Relaxed structures from a DFT study of interstitial H in amorphous In-Sn-Zn oxide (In:Sn:Zn = 3:1:2)

They can include metastable forms and reference structures, such as a clean host or a free molecule. Learned potentials proposed many of the starting structures, and made any amorphous part.

A periodic cell (HIn30O85Sn10Zn20, charge +1), relaxed in r2SCAN:
146
Lattice="12.2777 0 0 0 12.2777 0 0 0 12.2777" pbc="T T T"
O 0.719 1.78 0.003
In 11.808 10.247 0.07
O 10.614 2.634 0.243
Zn 2.463 6.063 0.242
O 4.425 6.395 0.181
O 4.112 12.244 0.206
Zn 5.678 7.862 0.316
O 8.849 4.604 0.404
O 7.865 1.513 0.511
Zn 5.447 4.8 0.46
O 4.416 9.399 0.475
O 2.276 4.23 0.595
O 1.686 10.619 0.805
O 11.074 12.123 0.763
O 4.722 3.117 1.028
O 1.627 7.52 1.2
Zn 7.569 12.026 1.293
O 9.69 7.046 1.36
O 6.935 8.701 1.442
O 11.872 5.014 1.485
Sn 11.82 7.098 1.455
O 2.427 1.182 1.729
In 9.009 8.977 1.656
In 9.119 2.583 1.806
O 11.523 9.11 1.866
O 6.383 5.081 2.143
In 0.244 1.557 2.154
In 8.431 5.709 2.258
O 8.791 10.933 2.35
Zn 4.182 0.534 2.442
In 2.9 3.465 2.423
O 6.028 12.011 2.467
Zn 5.924 3.063 2.566
In 5.484 9.874 2.59
Zn 10.55 11.735 2.693
Zn 2.722 7.434 2.874
In 1.827 10.589 2.947
O 10.488 1.473 3.097
O 0.338 11.991 3.09
O 9.61 4.18 3.19
O 3.327 5.492 3.17
O 7.505 2.353 3.276
O 4.567 8.035 3.31
O 0.97 3.107 3.398
Zn 5.369 6.163 3.4
O 3.757 11.124 3.424
O 4.311 2.344 3.519
O 11.845 6.77 3.464
In 11.632 4.663 3.602
O 9.368 8.468 3.805
O 1.561 8.728 3.87
Zn 6.771 0.62 4.127
In 11.501 8.764 4.097
O 7.716 5.908 4.271
O 6.582 9.707 4.433
O 10.764 10.755 4.532
Zn 7.863 3.897 4.59
In 8.603 10.302 4.67
Zn 3.106 5.788 5.077
Zn 0.029 11.845 5.062
O 8.313 12.269 5.065
In 9.838 1.354 5.202
O 5.056 6.41 5.442
In 8.755 7.237 5.426
O 1.625 10.908 5.383
O 6.018 3.916 5.484
In 5.341 8.46 5.451
In 3.593 11.747 5.528
O 5.437 0.627 5.582
In 4.446 2.572 5.633
O 12.239 4.533 5.562
In 1.147 2.831 5.684
O 11.887 1.28 5.873
O 2.669 1.363 5.939
O 8.563 2.77 5.957
O 2.953 4.118 6.023
Sn 1.83 8.947 6.008
O 3.776 9.652 6.05
O 2.006 6.923 6.142
O 12.113 8.683 6.142
Zn 0.085 6.298 6.462
O 10.421 6.718 6.53
O 8.763 9.111 6.493
Sn 6.099 5.347 6.849
O 7.606 6.625 7.208
Zn 5.813 0.552 7.548
O 9.74 0.902 7.493
O 5.448 8.442 7.6
In 10.568 9.053 7.584
O 4.149 11.78 7.74
O 10.065 4.004 7.801
O 4.579 2.249 7.855
In 11.741 0.57 7.959
Sn 8.577 2.613 7.958
O 1.336 2.955 7.979
In 2.498 4.826 7.975
O 2.162 9.185 8.053
O 7.027 4.032 8.193
O 4.598 5.441 8.243
O 1.364 12.159 8.233
In 2.779 1.28 8.26
In 9.667 6.033 8.332
Sn 4.085 9.857 8.322
O 0.637 5.706 8.402
O 11.338 10.79 8.393
Zn 8.874 11.69 8.382
O 7.399 0.811 8.569
In 7.252 8.381 8.665
In 11.82 3.845 8.898
O 10.97 7.66 9.104
O 8.639 9.91 9.066
In 0.988 10.441 9.35
In 5.338 3.396 9.385
O 5.71 10.094 9.531
O 11.569 1.856 9.616
O 8.402 6.896 9.873
O 8.46 2.8 10.032
O 3.259 4.192 10.015
Zn 0.473 7.075 9.998
O 10.164 4.919 10.214
H 5.544 8.678 10.209
In 4.37 6.223 10.271
O 3.121 10.351 10.291
O 9.477 0.117 10.543
O 5.775 1.707 10.55
O 5.822 7.759 10.489
O 2.813 1.507 10.659
In 8.09 4.828 10.695
O 2.445 7.038 10.694
Sn 7.676 1.118 10.801
O 0.32 4.249 10.831
O 6.015 4.791 10.846
Zn 10.019 7.734 10.844
O 0.553 9.04 10.9
Zn 8.704 10.539 10.912
O 0.444 11.813 10.991
Sn 1.915 3.213 11.241
In 5.083 10.848 11.332
Sn 11.181 1.019 11.379
O 7.111 11.497 11.62
O 11.543 6.697 11.733
In 2.492 8.918 11.858
O 9.826 9.379 11.913
Sn 10.932 4.626 12.04
Zn 4.704 1.74 12.067
Sn 2.093 0.165 12.168

A periodic cell (HIn30O85Sn10Zn20, charge +1), relaxed in HSE06:
146
Lattice="12.2777 0 0 0 12.2777 0 0 0 12.2777" pbc="T T T"
O 0.702 1.778 0.034
In 11.799 10.243 0.065
O 10.594 2.635 0.226
Zn 2.487 6.074 0.246
O 4.449 6.383 0.17
O 4.093 12.241 0.191
Zn 5.669 7.883 0.297
O 8.856 4.629 0.385
O 7.891 1.504 0.524
Zn 5.471 4.786 0.454
O 4.392 9.395 0.452
O 2.287 4.234 0.605
O 11.061 12.103 0.749
O 1.682 10.625 0.804
O 4.732 3.111 1.029
O 1.619 7.517 1.191
Zn 7.556 12.01 1.287
O 9.683 7.044 1.385
Sn 11.812 7.097 1.44
O 6.92 8.739 1.428
O 11.874 5.022 1.466
O 2.435 1.184 1.724
In 8.996 8.965 1.652
In 9.141 2.554 1.821
O 11.517 9.095 1.842
In 0.267 1.554 2.177
O 6.394 5.103 2.153
In 8.454 5.679 2.27
O 8.787 10.913 2.338
Zn 4.186 0.539 2.443
In 2.909 3.478 2.428
O 6.028 12.001 2.477
Zn 5.928 3.078 2.573
In 5.498 9.874 2.613
Zn 10.546 11.729 2.679
Zn 2.691 7.449 2.884
In 1.843 10.604 2.932
O 10.505 1.458 3.106
O 9.653 4.156 3.148
O 0.36 11.992 3.083
O 3.313 5.502 3.19
O 7.511 2.361 3.279
O 4.551 8.055 3.312
O 0.985 3.108 3.392
Zn 5.32 6.178 3.368
O 11.856 6.771 3.44
O 3.757 11.134 3.43
O 4.307 2.368 3.525
In 11.652 4.668 3.576
O 9.374 8.46 3.809
O 1.545 8.768 3.857
Zn 6.779 0.621 4.139
In 11.504 8.763 4.072
O 7.8 5.869 4.292
O 6.596 9.68 4.441
O 10.769 10.75 4.494
Zn 7.864 3.881 4.614
In 8.617 10.284 4.663
Zn 0.029 11.833 5.048
Zn 3.125 5.789 5.117
O 8.331 12.25 5.051
In 9.843 1.335 5.213
O 5.077 6.419 5.441
In 8.787 7.229 5.435
O 1.636 10.925 5.399
O 6.005 3.917 5.507
O 12.241 4.517 5.532
In 5.333 8.466 5.458
In 3.593 11.749 5.528
O 5.422 0.643 5.582
In 4.435 2.581 5.636
In 1.133 2.825 5.693
O 11.879 1.26 5.89
O 2.667 1.373 5.937
O 8.586 2.753 5.967
Sn 1.82 8.971 5.997
O 3.77 9.653 6.039
O 2.942 4.117 6.053
O 1.983 6.961 6.095
O 12.108 8.721 6.112
Zn 0.107 6.267 6.458
O 10.442 6.709 6.544
O 8.81 9.105 6.484
Sn 6.1 5.352 6.852
O 7.595 6.633 7.197
O 9.732 0.893 7.508
Zn 5.792 0.571 7.551
O 5.457 8.483 7.594
In 10.599 9.046 7.571
O 4.139 11.778 7.731
O 10.065 3.996 7.825
O 4.551 2.258 7.873
In 11.72 0.549 7.98
Sn 8.579 2.609 7.963
O 1.321 2.937 7.981
In 2.508 4.768 8.02
O 2.163 9.209 8.037
In 2.764 1.277 8.233
O 7.026 4.022 8.172
O 4.602 5.436 8.248
In 9.693 6.029 8.337
Sn 4.074 9.865 8.32
O 1.348 12.18 8.268
O 0.659 5.672 8.404
O 11.358 10.77 8.398
Zn 8.818 11.694 8.375
O 7.385 0.837 8.563
In 7.251 8.363 8.659
In 11.816 3.824 8.915
O 10.982 7.661 9.094
O 8.591 9.917 9.063
In 5.361 3.399 9.38
In 1 10.45 9.36
O 11.558 1.841 9.627
O 5.664 10.084 9.55
O 8.411 6.882 9.847
O 8.445 2.807 10.025
O 3.257 4.186 10.034
Zn 0.481 7.066 10
O 10.173 4.917 10.217
H 5.542 8.678 10.19
In 4.382 6.22 10.274
O 3.098 10.348 10.28
O 5.823 7.759 10.464
O 9.465 0.134 10.559
O 5.796 1.744 10.568
O 2.803 1.526 10.707
In 8.103 4.83 10.69
O 2.464 7.044 10.695
Sn 7.68 1.135 10.822
O 0.312 4.225 10.842
O 6.033 4.795 10.832
Zn 10.025 7.741 10.831
O 0.551 9.05 10.903
Zn 8.691 10.55 10.909
O 0.447 11.822 11.006
Sn 1.907 3.217 11.27
In 5.062 10.847 11.337
Sn 11.178 1.018 11.393
O 7.087 11.519 11.607
O 11.531 6.692 11.732
In 2.48 8.925 11.848
O 9.81 9.378 11.907
Zn 4.661 1.745 12.042
Sn 10.92 4.622 12.042
Sn 2.078 0.169 12.183

A periodic cell (HIn30O85Sn10Zn20, charge +1), relaxed in r2SCAN:
146
Lattice="12.2777 0 0 0 12.2777 0 0 0 12.2777" pbc="T T T"
O 0.734 1.733 0.025
In 11.817 10.209 0.04
O 4.157 12.141 0.099
O 10.631 2.603 0.237
Zn 2.438 6.021 0.238
O 4.386 6.379 0.247
O 8.847 4.544 0.424
Zn 5.65 7.858 0.375
O 7.885 1.473 0.5
Zn 5.404 4.78 0.467
O 2.253 4.191 0.621
O 4.374 9.399 0.605
O 11.01 12.049 0.687
O 1.68 10.59 0.794
O 4.729 3.07 1.021
O 1.62 7.485 1.22
O 9.68 7.013 1.344
Zn 7.547 11.991 1.266
O 11.86 4.986 1.5
Sn 11.823 7.071 1.467
O 6.935 8.689 1.494
In 9.014 8.947 1.615
O 2.507 1.159 1.703
In 9.125 2.565 1.796
O 11.492 9.082 1.84
O 6.366 5.062 2.144
In 0.308 1.597 2.156
In 8.416 5.675 2.238
O 8.811 10.914 2.307
In 2.948 3.477 2.443
Zn 4.226 0.538 2.463
O 6.055 12.006 2.498
Zn 5.939 3.056 2.555
In 5.472 9.862 2.632
Zn 10.593 11.757 2.621
Zn 2.748 7.424 2.875
In 1.868 10.598 2.929
O 0.379 12.012 3.034
O 10.525 1.481 3.071
O 9.605 4.17 3.204
O 3.353 5.487 3.206
O 7.516 2.355 3.28
O 1.01 3.124 3.418
Zn 5.397 6.167 3.429
O 4.577 8.027 3.371
O 3.784 11.135 3.446
O 11.819 6.764 3.478
O 4.343 2.354 3.554
In 11.626 4.651 3.609
O 9.379 8.465 3.824
O 1.567 8.738 3.847
In 11.527 8.783 4.072
Zn 6.761 0.659 4.166
O 7.693 5.91 4.237
O 10.788 10.778 4.438
O 6.615 9.685 4.481
In 8.616 10.374 4.476
Zn 7.844 3.898 4.597
O 8.338 0.017 5.042
Zn 0.045 11.864 5.009
Zn 3.125 5.798 5.114
In 9.855 1.385 5.188
O 1.642 10.928 5.344
In 8.777 7.202 5.383
O 5.068 6.411 5.487
In 5.365 8.452 5.517
In 3.599 11.773 5.543
O 5.454 0.635 5.631
O 6.042 3.928 5.555
O 12.208 4.535 5.578
In 4.468 2.586 5.681
In 1.16 2.857 5.706
O 11.902 1.284 5.848
O 2.675 1.394 5.946
O 8.584 2.796 5.963
Sn 1.853 8.971 5.989
O 2.962 4.14 6.076
O 1.98 6.947 6.117
O 12.131 8.76 6.117
O 3.804 9.664 6.061
O 8.915 9.277 6.4
Zn 0.086 6.289 6.478
O 10.423 6.842 6.581
Sn 6.124 5.381 6.901
H 8.304 9.549 7.106
O 7.656 6.659 7.15
O 9.76 0.938 7.484
Zn 5.779 0.502 7.645
In 10.692 9.004 7.638
O 5.427 8.405 7.691
O 4.066 11.807 7.724
O 10.034 4.071 7.818
In 11.751 0.588 7.944
O 4.58 2.261 7.895
Sn 8.576 2.633 7.967
O 1.309 2.964 7.988
In 2.508 4.825 8.038
O 2.153 9.212 8.028
O 1.353 12.16 8.219
In 2.767 1.293 8.275
O 7.056 4.083 8.261
O 4.618 5.463 8.3
In 9.541 6.082 8.34
Sn 4.094 9.875 8.343
O 0.641 5.719 8.41
O 11.31 10.802 8.432
Zn 8.935 11.734 8.432
O 7.416 0.832 8.571
In 11.792 3.877 8.903
O 8.605 9.873 8.962
In 6.962 8.496 9.149
O 10.931 7.614 9.156
In 1.01 10.446 9.348
O 5.796 10.431 9.338
In 5.306 3.442 9.418
O 11.573 1.864 9.615
O 8.512 2.777 10.048
O 3.242 4.192 10.041
O 8.3 6.901 9.953
Zn 0.468 7.056 10.026
O 10.135 4.966 10.243
In 4.419 6.337 10.31
O 3.171 10.244 10.279
O 9.486 0.094 10.487
O 2.803 1.491 10.643
O 5.812 1.78 10.578
In 8.07 4.781 10.716
O 2.427 7.004 10.719
O 5.612 8.009 10.661
Sn 7.674 1.095 10.785
O 0.311 4.221 10.841
O 6.002 4.832 10.874
Zn 9.981 7.641 10.896
O 0.568 9.023 10.88
Zn 8.753 10.528 10.86
O 0.484 11.799 10.982
Sn 1.916 3.187 11.252
In 5.145 10.622 11.295
Sn 11.201 0.995 11.365
O 7.141 11.438 11.607
O 11.559 6.671 11.753
In 2.506 8.873 11.879
O 9.814 9.339 11.877
Sn 10.93 4.597 12.046
Zn 4.744 1.646 12.093
Sn 2.145 0.127 12.16

A periodic cell (HIn30O85Sn10Zn20, charge +1), relaxed in HSE06:
146
Lattice="12.2777 0 0 0 12.2777 0 0 0 12.2777" pbc="T T T"
In 11.812 10.205 0.037
O 0.713 1.736 0.057
O 4.128 12.155 0.091
O 10.604 2.609 0.212
Zn 2.458 6.031 0.248
O 4.403 6.367 0.242
Zn 5.643 7.881 0.343
O 8.852 4.574 0.404
O 7.908 1.471 0.517
Zn 5.427 4.771 0.465
O 2.26 4.194 0.629
O 4.364 9.408 0.569
O 10.994 12.031 0.67
O 1.678 10.596 0.794
O 4.731 3.068 1.028
O 1.61 7.486 1.211
Zn 7.54 11.983 1.268
O 9.674 7.016 1.381
O 11.862 4.997 1.475
Sn 11.814 7.073 1.451
O 6.921 8.723 1.477
In 8.998 8.938 1.614
O 2.501 1.155 1.705
In 9.149 2.542 1.809
O 11.488 9.072 1.821
In 0.329 1.588 2.185
O 6.379 5.079 2.154
In 8.441 5.644 2.25
O 8.807 10.892 2.311
In 2.954 3.492 2.447
Zn 4.225 0.544 2.468
O 6.051 11.997 2.505
Zn 5.941 3.067 2.56
In 5.482 9.862 2.642
Zn 10.589 11.747 2.612
Zn 2.719 7.437 2.883
In 1.879 10.611 2.917
O 0.39 12.005 3.03
O 10.54 1.462 3.079
O 9.654 4.143 3.158
O 3.339 5.497 3.222
O 7.521 2.362 3.281
O 1.023 3.125 3.413
Zn 5.35 6.18 3.393
O 4.565 8.044 3.365
O 3.782 11.141 3.448
O 11.835 6.765 3.452
O 4.335 2.373 3.556
In 11.649 4.657 3.581
O 9.384 8.458 3.844
O 1.558 8.772 3.834
In 11.53 8.778 4.048
Zn 6.77 0.656 4.173
O 7.78 5.863 4.253
O 10.791 10.765 4.416
O 6.626 9.667 4.481
In 8.627 10.354 4.484
Zn 7.841 3.878 4.62
Zn 0.043 11.848 5.003
O 8.354 12.276 5.03
Zn 3.149 5.799 5.149
In 9.858 1.366 5.201
In 8.808 7.184 5.393
O 1.655 10.94 5.355
O 12.211 4.518 5.546
O 5.095 6.423 5.483
In 5.364 8.461 5.518
In 3.599 11.773 5.543
O 5.437 0.65 5.625
O 6.025 3.926 5.571
In 4.453 2.592 5.679
In 1.145 2.847 5.715
O 11.891 1.261 5.868
O 2.671 1.4 5.944
O 8.603 2.777 5.975
Sn 1.853 8.989 5.975
O 3.803 9.663 6.046
O 2.949 4.137 6.097
O 1.968 6.977 6.076
O 12.137 8.786 6.082
O 8.949 9.267 6.425
Zn 0.113 6.255 6.472
O 10.449 6.832 6.588
Sn 6.127 5.38 6.9
O 7.668 6.63 7.131
H 8.369 9.533 7.155
O 9.75 0.93 7.505
Zn 5.759 0.528 7.638
In 10.742 8.991 7.614
O 5.437 8.441 7.678
O 4.061 11.802 7.714
O 10.034 4.065 7.839
O 4.55 2.268 7.908
In 11.728 0.561 7.969
Sn 8.577 2.634 7.973
O 1.296 2.95 7.988
O 2.158 9.235 8.009
In 2.516 4.773 8.068
O 7.048 4.066 8.238
In 2.752 1.292 8.252
O 4.622 5.452 8.298
In 9.557 6.082 8.335
Sn 4.087 9.879 8.339
O 1.34 12.181 8.258
O 0.662 5.686 8.409
O 11.346 10.771 8.432
Zn 8.863 11.752 8.436
O 7.395 0.866 8.568
In 11.787 3.86 8.916
O 8.558 9.897 8.97
O 10.946 7.616 9.139
In 6.948 8.509 9.15
In 5.328 3.439 9.41
O 5.76 10.418 9.363
In 1.027 10.452 9.359
O 11.564 1.851 9.625
O 8.31 6.901 9.921
O 8.489 2.792 10.043
Zn 0.473 7.046 10.03
O 3.24 4.183 10.056
O 10.14 4.967 10.24
In 4.418 6.314 10.316
O 3.159 10.233 10.263
O 9.469 0.118 10.498
O 5.824 1.8 10.59
O 5.626 7.957 10.633
O 2.789 1.512 10.69
In 8.079 4.799 10.711
O 2.438 7.008 10.723
Sn 7.677 1.121 10.812
O 0.299 4.204 10.848
O 6.016 4.822 10.864
Zn 9.985 7.66 10.87
O 0.571 9.036 10.886
Zn 8.743 10.55 10.87
O 0.487 11.809 10.998
Sn 1.902 3.194 11.276
In 5.117 10.663 11.296
Sn 11.198 0.999 11.378
O 7.12 11.47 11.602
O 11.539 6.673 11.75
In 2.5 8.879 11.869
O 9.799 9.342 11.876
Sn 10.914 4.598 12.044
Zn 4.687 1.67 12.056
Sn 2.12 0.136 12.179

A periodic cell (HIn30O85Sn10Zn20, charge +1), relaxed in r2SCAN:
146
Lattice="12.2777 0 0 0 12.2777 0 0 0 12.2777" pbc="T T T"
O 0.782 1.773 0.031
O 4.199 12.131 0.017
In 11.865 10.27 0.07
Zn 2.485 6.028 0.193
O 4.444 6.402 0.204
O 10.661 2.633 0.315
Zn 5.683 7.887 0.348
O 8.842 4.555 0.407
O 7.855 1.486 0.464
Zn 5.413 4.774 0.471
O 2.317 4.202 0.595
O 4.352 9.387 0.595
O 1.709 10.617 0.8
O 11.193 12.159 0.816
O 4.787 3.057 1.065
O 9.647 7.073 1.181
O 1.626 7.471 1.202
Sn 11.82 7.098 1.424
O 6.95 8.808 1.41
Zn 7.551 12.098 1.381
O 11.858 5.022 1.476
In 9.035 9.034 1.523
O 2.543 1.154 1.693
In 9.092 2.58 1.807
O 11.477 9.109 1.807
In 0.273 1.56 2.139
O 6.387 5.061 2.149
In 8.436 5.747 2.21
O 8.806 10.972 2.341
In 2.928 3.468 2.437
Zn 4.217 0.579 2.557
In 5.445 9.881 2.602
O 6.045 12.052 2.568
Zn 5.943 3.085 2.656
Zn 10.6 11.764 2.675
Zn 2.745 7.42 2.87
In 1.857 10.607 2.943
O 10.446 1.469 3.137
O 0.408 12.045 3.126
O 9.581 4.2 3.169
O 3.346 5.481 3.2
O 7.516 2.28 3.33
O 4.581 8.021 3.339
O 0.974 3.107 3.38
Zn 5.397 6.164 3.429
O 11.779 6.779 3.431
O 3.775 11.138 3.455
O 4.316 2.376 3.594
In 11.618 4.659 3.578
O 9.366 8.436 3.663
O 1.544 8.732 3.827
In 11.478 8.783 4.063
O 7.708 5.931 4.216
Zn 6.766 0.61 4.303
O 6.559 9.729 4.433
In 8.599 10.283 4.505
O 10.755 10.806 4.455
Zn 7.866 3.929 4.592
Zn 3.119 5.79 5.113
Zn 0.045 11.865 5.077
In 9.82 1.332 5.219
O 1.639 10.907 5.345
In 8.769 7.242 5.371
O 8.263 12.141 5.412
O 6.022 3.925 5.534
O 12.187 4.514 5.544
O 5.059 6.419 5.482
In 5.384 8.46 5.505
In 3.57 11.766 5.555
O 5.409 0.633 5.699
In 4.432 2.59 5.726
In 1.111 2.834 5.711
O 11.852 1.259 5.921
O 2.63 1.389 5.944
O 8.543 2.763 5.94
Sn 1.82 8.953 5.974
O 2.936 4.143 6.089
O 1.929 6.934 6.082
O 12.09 8.836 6.1
O 3.792 9.642 6.059
O 8.858 9.154 6.278
Zn 0.067 6.252 6.475
O 10.441 6.778 6.535
Sn 6.103 5.366 6.903
O 7.66 6.583 7.149
O 9.675 0.9 7.487
In 10.526 9.01 7.512
Zn 8.358 11.651 7.526
O 5.424 8.395 7.684
O 3.928 11.796 7.738
Zn 5.615 0.508 7.778
O 10.006 4.062 7.808
O 4.481 2.248 7.941
Sn 8.541 2.637 7.947
In 11.595 0.508 8.042
O 1.275 2.986 7.985
O 2.13 9.171 8.012
In 2.498 4.825 8.056
O 1.219 12.107 8.164
In 2.63 1.273 8.277
O 6.99 4.026 8.258
O 4.6 5.484 8.299
In 9.538 6.099 8.316
Sn 4.068 9.846 8.297
O 0.623 5.727 8.419
O 7.346 0.837 8.518
O 8.534 10.055 8.711
O 11.241 10.681 8.66
In 11.766 3.875 8.9
In 7.03 8.604 9.043
O 10.875 7.686 9.115
O 5.76 10.521 9.263
In 1.031 10.409 9.358
In 5.272 3.397 9.462
O 11.562 1.872 9.636
O 8.296 6.944 9.933
O 8.53 2.774 10.02
O 3.249 4.188 10.037
Zn 0.444 7.088 9.988
Zn 9.793 10.575 10.06
O 10.128 4.974 10.227
O 3.148 10.194 10.247
In 4.489 6.409 10.27
O 2.737 1.471 10.565
O 5.864 1.72 10.596
O 5.661 8.127 10.616
O 9.567 0.137 10.674
Sn 7.756 1.062 10.718
In 8.066 4.796 10.695
O 2.465 7.01 10.689
O 0.303 4.205 10.841
O 6.003 4.83 10.863
Zn 9.966 7.668 10.905
O 0.572 9.02 10.905
O 0.493 11.813 10.989
Sn 1.934 3.193 11.234
In 5.082 10.545 11.224
Sn 11.254 1.058 11.426
H 7.766 10.744 11.507
O 11.572 6.684 11.708
O 9.861 9.502 11.718
O 7.086 11.414 11.683
In 2.488 8.853 11.893
Sn 10.925 4.617 12.034
Sn 2.193 0.153 12.147
Zn 4.951 1.589 12.223

A periodic cell (HIn30O85Sn10Zn20, charge +1), relaxed in HSE06:
146
Lattice="12.2777 0 0 0 12.2777 0 0 0 12.2777" pbc="T T T"
O 4.163 12.151 -0.001
O 0.767 1.773 0.052
In 11.864 10.264 0.071
Zn 2.505 6.034 0.207
O 4.462 6.393 0.199
O 10.644 2.637 0.296
Zn 5.681 7.914 0.31
O 8.85 4.578 0.393
O 7.889 1.479 0.476
Zn 5.439 4.77 0.472
O 2.325 4.198 0.599
O 4.344 9.399 0.558
O 1.707 10.621 0.799
O 11.191 12.147 0.807
O 4.789 3.059 1.07
O 9.643 7.073 1.219
O 1.617 7.473 1.192
Sn 11.811 7.1 1.414
O 6.938 8.836 1.397
Zn 7.542 12.085 1.378
O 11.862 5.032 1.458
In 9.023 9.023 1.531
O 2.535 1.147 1.692
In 9.115 2.558 1.82
O 11.474 9.098 1.793
In 0.292 1.548 2.157
O 6.395 5.08 2.165
In 8.459 5.718 2.225
O 8.799 10.952 2.34
In 2.926 3.483 2.442
Zn 4.21 0.586 2.573
In 5.458 9.88 2.613
O 6.04 12.045 2.571
Zn 5.941 3.097 2.661
Zn 10.591 11.755 2.665
Zn 2.709 7.436 2.88
In 1.869 10.621 2.932
O 10.452 1.45 3.148
O 9.628 4.175 3.131
O 0.418 12.038 3.12
O 3.326 5.492 3.217
O 7.518 2.292 3.329
O 4.56 8.042 3.334
O 0.981 3.104 3.368
Zn 5.342 6.178 3.395
O 11.794 6.78 3.412
O 3.774 11.143 3.463
O 4.302 2.395 3.595
In 11.64 4.664 3.555
O 9.374 8.436 3.677
O 1.528 8.77 3.819
In 11.481 8.78 4.048
O 7.794 5.893 4.232
Zn 6.772 0.61 4.307
O 6.574 9.699 4.433
O 10.755 10.796 4.433
In 8.61 10.268 4.517
Zn 7.869 3.915 4.611
Zn 3.134 5.795 5.15
Zn 0.038 11.849 5.065
In 9.825 1.319 5.229
In 8.796 7.234 5.381
O 1.647 10.922 5.359
O 8.275 12.13 5.404
O 6.005 3.923 5.547
O 12.2 4.499 5.515
O 5.082 6.428 5.477
In 5.37 8.468 5.505
In 3.565 11.77 5.563
O 5.392 0.647 5.69
In 4.417 2.597 5.726
In 1.1 2.824 5.725
O 11.845 1.242 5.93
O 2.627 1.398 5.949
O 8.563 2.75 5.95
O 1.914 6.97 6.042
Sn 1.81 8.976 5.967
O 2.925 4.143 6.112
O 12.087 8.868 6.079
O 3.784 9.645 6.053
O 8.891 9.14 6.286
Zn 0.088 6.223 6.474
O 10.46 6.769 6.543
Sn 6.105 5.363 6.9
O 7.668 6.556 7.135
O 9.678 0.904 7.502
In 10.555 8.999 7.506
Zn 8.36 11.661 7.551
O 5.429 8.43 7.669
O 3.933 11.795 7.736
Zn 5.609 0.541 7.763
O 10.008 4.056 7.83
O 4.458 2.256 7.954
Sn 8.543 2.635 7.951
O 1.263 2.965 7.99
O 2.128 9.198 7.998
In 11.591 0.507 8.058
In 2.508 4.77 8.087
O 6.984 4.007 8.232
O 1.211 12.12 8.196
In 2.626 1.268 8.281
O 4.606 5.474 8.298
In 9.547 6.095 8.308
Sn 4.061 9.85 8.293
O 0.648 5.692 8.419
O 7.343 0.853 8.518
O 8.508 10.056 8.725
O 11.239 10.677 8.656
In 11.762 3.863 8.918
In 7.016 8.61 9.046
O 10.892 7.678 9.098
O 5.731 10.499 9.288
In 1.031 10.414 9.363
In 5.296 3.399 9.452
O 11.553 1.863 9.649
O 8.311 6.934 9.908
O 8.512 2.787 10.013
O 3.253 4.171 10.05
Zn 0.452 7.073 9.991
Zn 9.782 10.581 10.059
O 10.139 4.968 10.23
O 3.137 10.184 10.231
In 4.49 6.385 10.276
O 2.712 1.482 10.588
O 5.88 1.74 10.602
O 5.675 8.071 10.585
O 9.56 0.149 10.68
Sn 7.764 1.086 10.737
In 8.081 4.811 10.695
O 2.477 7.009 10.694
O 0.299 4.191 10.85
O 6.022 4.82 10.854
Zn 9.977 7.675 10.882
O 0.577 9.03 10.905
O 0.49 11.816 11.002
In 5.045 10.587 11.221
Sn 1.925 3.195 11.252
Sn 11.249 1.058 11.438
H 7.724 10.771 11.484
O 11.558 6.683 11.71
O 9.868 9.497 11.715
O 7.06 11.446 11.67
In 2.483 8.854 11.881
Sn 10.918 4.616 12.036
Sn 2.164 0.158 12.159
Zn 4.904 1.612 12.191
